Relaxed structures: BN on MoSe2

In the stack, the two sheets are strained by up to about 3% to share a cell.

The stack (B7Mo4N7Se8), relaxed in r2SCAN+rVV10:
26
Lattice="6.6166 0 0 -3.3083 5.7301 0 0 0 20.8262" pbc="T T F"
Se 0 1.91 7
Se 3.308 1.91 7
Se -1.654 4.775 7
Se 1.654 4.775 7
Mo 0 0 8.659
Mo 3.308 0 8.659
Mo -1.654 2.865 8.659
Mo 1.654 2.865 8.659
Se 0 1.911 10.318
Se 3.309 1.91 10.319
Se -1.654 4.774 10.319
Se 1.654 4.775 10.319
B 0.31 0.17 13.826
N 4.091 0.716 13.826
B 2.673 0.989 13.825
N -0.163 1.534 13.83
B 5.036 1.807 13.825
N 2.2 2.353 13.826
B 0.782 2.625 13.825
N 4.564 3.171 13.825
B 3.146 3.444 13.825
N 0.31 3.99 13.826
B -1.108 4.263 13.824
N 2.674 4.809 13.828
B 1.256 5.081 13.824
N -1.581 5.628 13.828
